Relaxed structures from a DFT study of Hf(NEtMe)4 adsorbed on hydroxylated monoclinic ZrO2(-111), with 4.5 bridging OH per nm²

They can include metastable forms and reference structures, such as a clean host or a free molecule. Learned potentials proposed many of the starting structures, and made any amorphous part.

A slab (C12H44HfN4O78Zr36), relaxed in r2SCAN+rVV10 with the first 45 atoms held:
175
Lattice="11.9703 0 0 -4.9808 11.1149 0 0 0 34" pbc="T T F"
H 0.136 2.003 5.001
H 6.455 5.707 5.001
H 0.808 9.414 5
H 7.439 2.711 5.131
H 1.79 6.416 5.131
H -3.862 10.115 5.135
O -0.314 2.757 5.399
O 6.005 6.461 5.4
O 0.357 10.167 5.4
O 7.946 3.331 5.665
O 2.297 7.037 5.664
O -3.355 10.739 5.665
O 10.665 0.424 6.316
O 5.014 4.129 6.315
O -0.636 7.834 6.316
O 4.149 0.677 6.63
O 8.146 0.699 6.563
Zr 9.684 2.355 6.648
O -1.501 4.382 6.631
O 2.496 4.404 6.561
Zr 4.033 6.059 6.648
O -3.155 8.109 6.562
O 4.819 8.087 6.63
Zr -1.617 9.764 6.647
Zr 3.741 2.632 7.046
Zr -1.91 6.337 7.046
Zr 4.411 10.042 7.046
Zr 6.226 0.108 7.101
Zr 0.575 3.813 7.1
Zr 6.894 7.518 7.101
O 1.75 2.014 7.175
O 8.07 5.719 7.178
O 2.42 9.424 7.178
Zr 0.501 0.4 7.405
Zr 6.821 4.106 7.405
Zr 1.17 7.811 7.405
O 5.89 2.14 7.743
O 0.24 5.845 7.743
O 6.559 9.55 7.743
O -0.659 2.231 8.026
O 5.661 5.936 8.027
O 0.011 9.641 8.027
O 8.57 3.07 8.241
O 2.919 6.775 8.241
O -2.731 10.48 8.24
O 3.8 3.014 9.003
O -1.848 6.726 8.969
O 4.458 10.408 8.99
O 6.684 0.193 9.338
O 1.045 3.89 9.317
O 7.339 7.609 9.308
O 0.248 0.323 9.542
O 6.558 4.017 9.55
O 0.918 7.723 9.546
Zr -0.077 5.725 9.831
Zr 6.227 9.444 9.838
Zr 5.539 2.052 9.901
O 4.244 0.466 10.015
O -1.402 4.17 10.006
O 4.919 7.872 10.065
Zr -0.275 2.345 10.157
Zr 8.62 3.551 10.242
Zr 6.04 6.042 10.187
Zr 0.393 9.747 10.167
Zr 2.975 7.244 10.276
Zr -2.677 10.972 10.252
O 9.736 1.726 10.395
O 4.096 5.431 10.427
O -1.559 9.145 10.407
Zr -2.878 7.58 10.546
Zr 8.421 0.163 10.587
Zr 2.818 3.843 10.62
O 8.106 5.585 10.841
O 1.792 1.881 10.897
O 2.461 9.255 10.906
O 7.306 1.999 11.131
O 1.661 5.685 11.093
O -4.007 9.413 11.095
O -1.131 6.6 11.383
O 5.226 10.329 11.428
O 4.556 2.896 11.523
O -0.219 2.801 12.172
O 6.07 6.446 12.234
O 0.448 10.255 12.185
O 8.982 3.655 12.377
O -2.34 11.049 12.381
O 3.336 7.304 12.513
O -3.211 7.458 12.641
O 8.079 0.038 12.686
O 2.507 3.789 12.754
Zr 1.51 1.775 13.015
Zr 7.853 5.465 12.97
Zr 2.184 9.171 13.029
O 0.893 7.596 13.216
Zr 7.749 2.082 13.32
O 6.567 3.879 13.311
Zr 2.053 5.778 13.293
Zr -1.094 6.962 13.313
Zr -3.509 9.493 13.296
O 0.278 0.177 13.363
Zr 5.255 10.669 13.361
Zr 4.573 3.292 13.614
O 0.11 5.163 13.601
Zr -1.361 3.564 13.748
O -1.467 8.923 13.741
O 9.825 1.497 13.777
O 6.503 8.901 13.791
Zr -0.676 10.944 13.77
O 5.844 1.487 13.904
Zr 5.076 7.317 13.908
O 3.308 1.701 14.05
O -2.339 5.486 14.113
O 3.986 9.163 14.093
O 4.079 5.308 14.23
O 0.36 2.619 14.741
O 6.9 6.312 14.667
O 1.045 9.949 14.768
O 8.748 3.155 15.015
O -2.606 10.495 15.032
H 0.089 1.913 15.336
O 2.253 6.54 15.293
H 7.433 6.811 15.29
H 1.549 10.575 15.299
H 8.349 3.943 15.399
H 1.959 0.139 15.454
H 1.511 7.04 15.647
H 0.296 5.297 15.686
H 6.238 4.61 15.753
H 6.576 2.896 16.003
H 7.241 8.669 16.044
H 4.739 1.327 16.14
N 4.528 3.413 16.167
C 5.96 3.734 16.342
N 4.775 7.305 16.301
H 3.021 8.511 16.325
H 2.206 2.094 16.369
H 4.497 9.42 16.54
Hf 3.506 5.338 16.587
C 4.319 2.102 16.804
C 0.257 5.253 16.768
C 4.006 8.471 16.783
H 6.523 6.313 16.941
H -1.32 6.745 16.897
H -0.463 4.451 16.998
H 0.299 7.435 17.055
C 6.955 8.422 17.069
C 2.886 1.772 17.159
C 5.99 7.238 17.155
H 2.783 0.697 17.323
N 1.566 4.891 17.31
C -0.321 6.566 17.309
H 6.234 3.914 17.389
H 6.521 9.328 17.496
H 7.861 8.202 17.639
H 4.928 2.035 17.717
H 3.889 8.438 17.871
H 2.59 2.276 18.074
H 5.673 7.137 18.194
H 0.732 3.314 18.443
H -0.411 6.556 18.397
C 1.307 4.242 18.589
N 4.028 5.449 18.598
H 2.656 7.014 18.831
H 5.041 3.627 18.886
H 2.228 3.99 19.108
H 0.708 4.873 19.26
C 4.83 4.559 19.407
C 3.316 6.398 19.452
H 5.795 4.99 19.717
H 4.802 7.986 19.787
H 2.647 5.838 20.124
H 4.295 4.288 20.332
C 4.166 7.302 20.348
H 4.807 6.714 21.007
H 3.509 7.902 20.981

A slab (C12H44HfN4O78Zr36), relaxed in r2SCAN+rVV10 with the first 45 atoms held:
175
Lattice="11.9703 0 0 -4.9808 11.1149 0 0 0 34" pbc="T T F"
H 0.136 2.003 5.001
H 6.455 5.707 5.001
H 0.808 9.414 5
H 7.439 2.711 5.131
H 1.79 6.416 5.131
H -3.862 10.115 5.135
O -0.314 2.757 5.399
O 6.005 6.461 5.4
O 0.357 10.167 5.4
O 7.946 3.331 5.665
O 2.297 7.037 5.664
O -3.355 10.739 5.665
O 10.665 0.424 6.316
O 5.014 4.129 6.315
O -0.636 7.834 6.316
O 4.149 0.677 6.63
O 8.146 0.699 6.563
Zr 9.684 2.355 6.648
O -1.501 4.382 6.631
O 2.496 4.404 6.561
Zr 4.033 6.059 6.648
O -3.155 8.109 6.562
O 4.819 8.087 6.63
Zr -1.617 9.764 6.647
Zr 3.741 2.632 7.046
Zr -1.91 6.337 7.046
Zr 4.411 10.042 7.046
Zr 6.226 0.108 7.101
Zr 0.575 3.813 7.1
Zr 6.894 7.518 7.101
O 1.75 2.014 7.175
O 8.07 5.719 7.178
O 2.42 9.424 7.178
Zr 0.501 0.4 7.405
Zr 6.821 4.106 7.405
Zr 1.17 7.811 7.405
O 5.89 2.14 7.743
O 0.24 5.845 7.743
O 6.559 9.55 7.743
O -0.659 2.231 8.026
O 5.661 5.936 8.027
O 0.011 9.641 8.027
O 8.57 3.07 8.241
O 2.919 6.775 8.241
O -2.731 10.48 8.24
O 3.809 3.04 8.97
O -1.856 6.715 8.992
O 4.474 10.427 8.988
O 6.684 0.192 9.308
O 1.028 3.91 9.315
O 7.357 7.602 9.323
O 0.234 0.306 9.548
O 6.567 4.024 9.547
O 0.914 7.733 9.542
Zr 5.559 2.03 9.831
Zr -0.089 5.745 9.841
Zr 6.233 9.439 9.855
O 4.241 0.455 9.979
O -1.401 4.173 10.026
O 4.915 7.877 10.001
Zr -0.284 2.342 10.18
Zr 6.048 6.039 10.194
Zr 0.379 9.753 10.162
Zr -2.682 10.956 10.249
Zr 8.624 3.577 10.279
Zr 2.976 7.275 10.255
O 9.745 1.736 10.445
O 4.101 5.436 10.446
O -1.559 9.129 10.423
Zr 8.431 0.158 10.564
Zr 2.771 3.87 10.558
Zr -2.886 7.555 10.603
O 1.786 1.873 10.835
O 8.111 5.582 10.908
O 2.441 9.301 10.887
O 7.314 1.988 11.076
O 1.659 5.721 11.102
O -4.004 9.392 11.124
O 4.471 2.807 11.399
O -1.098 6.602 11.444
O 5.207 10.304 11.458
O -0.21 2.801 12.211
O 6.121 6.629 12.192
O 0.452 10.288 12.194
O 3.346 7.406 12.392
O -2.318 11.051 12.379
O 9.042 3.678 12.467
O 8.117 0.097 12.678
O 2.453 3.76 12.658
O -3.195 7.449 12.716
O 6.514 3.907 12.858
Zr 1.565 1.766 12.967
Zr 2.195 9.219 13.025
Zr 7.835 5.454 13.094
O 0.248 0.197 13.247
Zr 7.744 2.124 13.232
Zr 4.596 3.292 13.312
Zr 2.154 5.811 13.292
O 0.949 7.617 13.296
Zr -3.56 9.494 13.331
Zr -1.046 6.983 13.374
Zr 5.248 10.747 13.396
O 4.181 5.243 13.734
O 0.223 5.198 13.801
Zr 4.995 7.301 13.767
O -1.459 8.947 13.799
Zr -0.692 10.954 13.778
O 5.877 1.596 13.9
Zr -1.235 3.596 13.872
O 6.476 8.962 13.871
O 9.736 1.617 13.996
O 3.357 1.748 14.068
O 3.981 9.233 14.12
O -2.289 5.48 14.172
O 0.569 2.542 14.689
O 6.63 6.232 14.692
O 1.065 10.04 14.764
O 7.972 3.531 14.989
O 3.036 6.848 15.031
O -2.671 10.576 15.021
H 1.57 10.712 15.237
H 1.102 3.095 15.267
H 7.069 3.436 15.349
H 1.853 0.231 15.38
H 2.578 7.598 15.43
H 7 6.259 15.612
H -2.68 7.243 15.649
H -0.035 6.085 15.91
H 7.939 8.285 16.092
H 4.637 4.491 16.154
N -1.48 3.643 16.346
H 9.623 1.711 16.381
H 4.206 2.785 16.442
H -0.602 1.71 16.525
C -3.31 7.553 16.479
H 5.887 1.395 16.621
H 7.648 1.395 16.614
C 10.461 2.246 16.827
H 0.588 3.863 16.805
C 4.403 3.748 16.923
C -0.306 5.809 16.929
Hf 8.5 4.37 17.016
H 5.899 8.216 16.96
C -0.382 4.302 17.087
N 7.995 6.395 17.068
C 6.773 1.742 17.172
H -1.248 6.293 17.189
H 5.177 6.613 17.172
H -2.682 8.079 17.211
N 6.794 3.186 17.331
H 3.475 4.069 17.408
H 0.46 6.21 17.596
C 5.765 7.391 17.666
H 10.393 2.206 17.922
C 5.549 3.645 17.932
H 6.776 1.227 18.146
H -0.498 4.066 18.153
C 7.107 6.851 18.152
H 5.7 4.625 18.389
H 5.178 7.771 18.505
H 7.629 7.631 18.725
H 5.255 2.97 18.752
H 6.948 6.027 18.853
N 9.008 4.303 19.015
H -2.193 6.258 19.109
H 8.536 2.284 19.227
C -2.324 5.382 19.745
C 8.824 3.13 19.857
H -1.329 5.093 20.122
H 9.783 2.851 20.328
H 6.809 3.573 20.5
H 9.058 5.705 20.614
C 7.766 3.296 20.946
H 7.631 2.36 21.492
H 8.04 4.063 21.671

A slab (C12H44HfN4O78Zr36), relaxed in r2SCAN+rVV10 with the first 45 atoms held:
175
Lattice="11.9703 0 0 -4.9808 11.1149 0 0 0 34" pbc="T T F"
H 0.136 2.003 5.001
H 6.455 5.707 5.001
H 0.808 9.414 5
H 7.439 2.711 5.131
H 1.79 6.416 5.131
H -3.862 10.115 5.135
O -0.314 2.757 5.399
O 6.005 6.461 5.4
O 0.357 10.167 5.4
O 7.946 3.331 5.665
O 2.297 7.037 5.664
O -3.355 10.739 5.665
O 10.665 0.424 6.316
O 5.014 4.129 6.315
O -0.636 7.834 6.316
O 4.149 0.677 6.63
O 8.146 0.699 6.563
Zr 9.684 2.355 6.648
O -1.501 4.382 6.631
O 2.496 4.404 6.561
Zr 4.033 6.059 6.648
O -3.155 8.109 6.562
O 4.819 8.087 6.63
Zr -1.617 9.764 6.647
Zr 3.741 2.632 7.046
Zr -1.91 6.337 7.046
Zr 4.411 10.042 7.046
Zr 6.226 0.108 7.101
Zr 0.575 3.813 7.1
Zr 6.894 7.518 7.101
O 1.75 2.014 7.175
O 8.07 5.719 7.178
O 2.42 9.424 7.178
Zr 0.501 0.4 7.405
Zr 6.821 4.106 7.405
Zr 1.17 7.811 7.405
O 5.89 2.14 7.743
O 0.24 5.845 7.743
O 6.559 9.55 7.743
O -0.659 2.231 8.026
O 5.661 5.936 8.027
O 0.011 9.641 8.027
O 8.57 3.07 8.241
O 2.919 6.775 8.241
O -2.731 10.48 8.24
O 3.795 3.023 8.979
O -1.855 6.711 8.995
O 4.473 10.434 8.988
O 6.682 0.191 9.309
O 1.029 3.904 9.311
O 7.359 7.601 9.323
O 0.24 0.31 9.542
O 6.565 4.025 9.545
O 0.913 7.727 9.547
Zr 5.558 2.03 9.84
Zr -0.093 5.738 9.848
Zr 6.231 9.44 9.855
O 4.246 0.46 10.016
O -1.407 4.168 10.028
O 4.914 7.882 10.001
Zr -0.276 2.332 10.139
Zr 6.041 6.046 10.174
Zr 0.389 9.749 10.17
Zr 8.615 3.551 10.276
Zr 2.969 7.275 10.262
Zr -2.679 10.955 10.26
O 9.752 1.732 10.44
O 4.093 5.443 10.423
O -1.56 9.126 10.412
Zr 8.424 0.161 10.577
Zr 2.776 3.873 10.575
Zr -2.875 7.562 10.6
O 1.782 1.87 10.863
O 8.106 5.566 10.905
O 2.449 9.302 10.888
O 7.296 1.99 11.084
O 1.653 5.706 11.109
O -3.998 9.397 11.118
O 4.521 2.891 11.415
O -1.1 6.588 11.46
O 5.214 10.313 11.45
O -0.198 2.861 12.164
O 6.122 6.595 12.179
O 0.435 10.214 12.195
O 3.336 7.39 12.39
O -2.307 11.055 12.392
O 8.968 3.628 12.466
O 8.122 0.08 12.69
O 2.442 3.749 12.68
O -3.197 7.447 12.71
Zr 1.567 1.758 13.005
Zr 7.844 5.491 13.049
Zr 2.179 9.211 13.047
O 0.254 0.201 13.245
O 6.558 3.895 13.224
Zr 7.717 2.062 13.338
Zr 2.144 5.809 13.311
O 0.943 7.591 13.305
Zr -3.547 9.491 13.343
Zr 4.572 3.264 13.357
Zr -1.052 6.959 13.406
Zr 5.258 10.718 13.393
O 5.764 1.477 13.712
Zr -1.233 3.556 13.713
O 4.185 5.251 13.72
Zr 4.986 7.287 13.761
O -1.462 8.913 13.812
O 6.489 8.937 13.822
Zr -0.671 10.947 13.793
O 9.797 1.606 13.948
O 0.218 5.19 13.853
O 3.307 1.757 14.122
O -2.308 5.4 14.122
O 3.998 9.201 14.093
O 0.46 2.554 14.722
O 6.679 6.276 14.738
O 1.104 10.064 14.743
O 3.052 6.846 15.036
O -2.671 10.552 15.024
O 7.881 2.868 15.307
H 0.969 3.154 15.276
H 1.861 0.189 15.428
H 7.253 3.609 15.365
H 6.495 5.603 15.414
H 1.557 10.681 15.37
H 2.602 7.585 15.462
H 4.29 4.157 15.831
H 4.976 2.503 16.019
H 10.121 2.431 16.11
H 9.289 0.433 16.351
H 3.569 9.946 16.407
C 4.793 3.46 16.528
H -1.203 4.025 16.614
H 4.558 0.134 16.734
C 3.618 10.915 16.922
N 7.28 0.429 17.012
C 10.446 3.021 16.968
N 6.033 4.022 17.032
H 5.213 5.96 17.026
H 7.73 6.158 17.238
H -0.626 2.519 17.349
H 4.048 3.25 17.314
H 1.432 9.656 17.318
Hf 7.477 2.512 17.495
C 5.793 5.298 17.694
C 4.945 0.04 17.754
C 1.399 10.665 17.76
N 9.387 3.117 17.947
H 4.078 10.733 17.908
C 7.084 5.984 18.102
H 4.858 1.013 18.241
H -0.688 10.455 18.28
H 5.15 5.167 18.581
H 6.875 6.947 18.57
H 7.636 5.374 18.818
H 1.736 10.546 18.803
H -1.827 4.836 18.896
C 9.818 3.813 19.153
N 6.822 2.359 19.441
H -0.088 3.12 19.376
H 4.952 3.256 19.371
H 8.44 1.045 19.747
H 8.952 3.917 19.81
C -1.03 3.121 19.925
H 10.674 2.086 20.145
C 5.636 2.844 20.117
C 7.634 1.526 20.312
H 5.106 1.997 20.586
H 6.396 4.773 20.749
H 7.037 0.729 20.78
H -0.855 3.638 20.871
H 8.116 2.092 21.122
C 5.901 3.904 21.185
H 4.964 4.235 21.638
H 6.535 3.518 21.985

A slab (C12H44HfN4O78Zr36), relaxed in r2SCAN+rVV10 with the first 45 atoms held:
175
Lattice="11.9703 0 0 -4.9808 11.1149 0 0 0 34" pbc="T T F"
H 0.136 2.003 5.001
H 6.455 5.707 5.001
H 0.808 9.414 5
H 7.439 2.711 5.131
H 1.79 6.416 5.131
H -3.862 10.115 5.135
O -0.314 2.757 5.399
O 6.005 6.461 5.4
O 0.357 10.167 5.4
O 7.946 3.331 5.665
O 2.297 7.037 5.664
O -3.355 10.739 5.665
O 10.665 0.424 6.316
O 5.014 4.129 6.315
O -0.636 7.834 6.316
O 4.149 0.677 6.63
O 8.146 0.699 6.563
Zr 9.684 2.355 6.648
O -1.501 4.382 6.631
O 2.496 4.404 6.561
Zr 4.033 6.059 6.648
O -3.155 8.109 6.562
O 4.819 8.087 6.63
Zr -1.617 9.764 6.647
Zr 3.741 2.632 7.046
Zr -1.91 6.337 7.046
Zr 4.411 10.042 7.046
Zr 6.226 0.108 7.101
Zr 0.575 3.813 7.1
Zr 6.894 7.518 7.101
O 1.75 2.014 7.175
O 8.07 5.719 7.178
O 2.42 9.424 7.178
Zr 0.501 0.4 7.405
Zr 6.821 4.106 7.405
Zr 1.17 7.811 7.405
O 5.89 2.14 7.743
O 0.24 5.845 7.743
O 6.559 9.55 7.743
O -0.659 2.231 8.026
O 5.661 5.936 8.027
O 0.011 9.641 8.027
O 8.57 3.07 8.241
O 2.919 6.775 8.241
O -2.731 10.48 8.24
O 3.792 3.017 8.993
O -1.849 6.724 8.981
O 4.459 10.401 8.99
O 6.685 0.171 9.335
O 1.034 3.891 9.307
O 7.35 7.612 9.308
O 0.246 0.319 9.542
O 6.557 4.015 9.54
O 0.924 7.728 9.543
Zr -0.077 5.732 9.845
Zr 6.226 9.434 9.839
Zr 5.543 2.039 9.863
O 4.252 0.462 10.03
O -1.404 4.173 10.021
O 4.917 7.869 10.073
Zr -0.284 2.343 10.152
Zr 6.065 6.033 10.15
Zr 0.394 9.727 10.174
Zr -2.677 10.971 10.245
Zr 8.614 3.571 10.261
Zr 2.974 7.211 10.295
O 9.729 1.724 10.407
O 4.106 5.423 10.422
O -1.56 9.147 10.404
Zr 8.421 0.162 10.581
Zr 2.774 3.883 10.6
Zr -2.872 7.561 10.577
O 1.784 1.892 10.889
O 8.111 5.587 10.856
O 2.484 9.207 10.956
O 7.29 2.002 11.106
O 1.65 5.695 11.085
O -3.997 9.413 11.106
O -1.086 6.628 11.427
O 5.228 10.329 11.425
O 4.529 2.901 11.469
O -0.232 2.801 12.167
O 6.076 6.472 12.157
O 0.466 10.193 12.191
O 8.966 3.638 12.392
O -2.332 11.082 12.38
O 8.083 0.059 12.667
O 2.497 3.815 12.732
O 3.342 7.212 12.663
O -3.206 7.465 12.671
Zr 1.505 1.798 13.006
Zr 7.796 5.52 13.089
Zr 2.205 9.149 13.068
Zr 7.745 2.091 13.301
O 6.54 3.854 13.289
Zr -3.478 9.508 13.29
O 0.295 0.194 13.377
Zr 4.577 3.243 13.449
Zr -1.063 6.946 13.373
Zr 5.248 10.715 13.35
O 0.968 7.544 13.469
Zr 2.061 5.718 13.577
Zr -1.384 3.56 13.739
O 0.116 5.107 13.656
O -1.442 8.944 13.673
Zr -0.669 10.957 13.749
O 5.809 1.467 13.809
O 9.813 1.517 13.827
Zr 5.244 7.368 13.808
O 6.516 8.966 13.758
O 3.298 1.736 14.089
O -2.32 5.473 14.122
O 3.984 9.267 14.14
O 4.034 5.034 14.48
O 6.786 6.317 14.613
O 0.296 2.526 14.74
O 1.054 10.023 14.776
O 8.63 3.157 15.025
O -2.541 10.497 15.043
H -0.076 1.711 15.095
H 1.557 10.701 15.24
H 8.216 3.947 15.389
H 2.03 0.152 15.454
H -0.441 8.151 15.512
O 4.369 7.322 15.783
H 5.579 2.851 15.9
N 1.818 5.903 15.925
H 3.964 8.191 15.88
H -0.812 6.442 15.961
H 1.756 8.001 16.119
H 4.407 1.584 16.22
H 1.544 3.823 16.179
H 0.051 4.721 16.174
C -0.284 7.358 16.244
H 6.643 6.033 16.253
C 1.096 4.76 16.497
C 1.213 7.128 16.49
H 7.011 8.381 16.511
C 4.921 2.439 16.673
Hf 3.92 5.466 16.662
H 1.713 1.925 16.912
H 6.902 3.794 16.969
N 4.005 3.433 17.176
N 6.303 5.808 17.212
H -0.778 7.706 17.154
H 5.528 8.646 17.434
H 5.585 2.045 17.462
C 6.564 8.326 17.506
H 2.906 0.784 17.553
H 1.097 4.816 17.596
H 1.363 7.08 17.57
C 7.029 4.614 17.666
C 2.309 1.666 17.791
H 8.103 4.819 17.762
H 3.101 8.242 18.022
C 6.707 6.935 18.094
C 3.176 2.848 18.228
H 7.093 9.03 18.152
H 7.767 6.789 18.341
H 1.627 1.39 18.599
H 2.528 3.624 18.641
H 6.655 4.29 18.64
N 3.588 6.282 18.556
C 3.318 7.665 18.924
H 6.154 6.852 19.031
H 3.817 2.512 19.062
H 4.23 8.109 19.359
H 4.497 4.613 19.474
H 1.258 7.401 19.588
C 3.976 5.531 19.744
C 2.185 7.866 19.93
H 1.999 8.932 20.079
H 3.122 5.251 20.375
H 4.656 6.122 20.377
H 2.434 7.437 20.902

The free adsorbate (C12H32HfN4), relaxed in r2SCAN+rVV10:
49
C12H32HfN4
Hf 0.011 -0.153 -0.058
C 2.78 2.569 -1.601
C 1.994 2.114 -0.372
N 0.623 1.713 -0.644
C -0.198 2.803 -1.127
H 3.822 2.764 -1.338
H 2.756 1.808 -2.383
H 2.367 3.489 -2.017
H 2.01 2.928 0.374
H 2.519 1.27 0.096
H -1.242 2.491 -1.185
H -0.151 3.673 -0.454
H 0.095 3.149 -2.127
C 1.098 1.425 3.44
C 0.032 0.541 2.798
N 0.545 -0.461 1.875
C 1.34 -1.49 2.506
H 1.683 1.932 2.671
H 1.78 0.841 4.059
H 0.636 2.181 4.079
H -0.561 0.051 3.588
H -0.675 1.186 2.253
H 2.278 -1.109 2.93
H 1.601 -2.256 1.775
H 0.788 -1.976 3.326
C -3.7 0.875 -1.57
C -2.572 -0.148 -1.46
N -2.017 -0.301 -0.126
C -2.955 -0.817 0.844
H -3.388 1.844 -1.176
H -4.578 0.552 -1.01
H -4.001 1.004 -2.611
H -2.94 -1.119 -1.838
H -1.76 0.148 -2.145
H -3.773 -0.119 1.06
H -2.44 -1.021 1.785
H -3.412 -1.76 0.502
C -0.676 -3.376 -0.48
C 0.593 -3.023 -1.235
N 0.965 -1.627 -1.11
C 2.201 -1.363 -1.823
H -0.871 -4.448 -0.544
H -1.539 -2.848 -0.887
H -0.591 -3.115 0.58
H 0.472 -3.291 -2.298
H 1.421 -3.651 -0.864
H 2.103 -1.559 -2.901
H 3.022 -1.994 -1.451
H 2.504 -0.321 -1.708
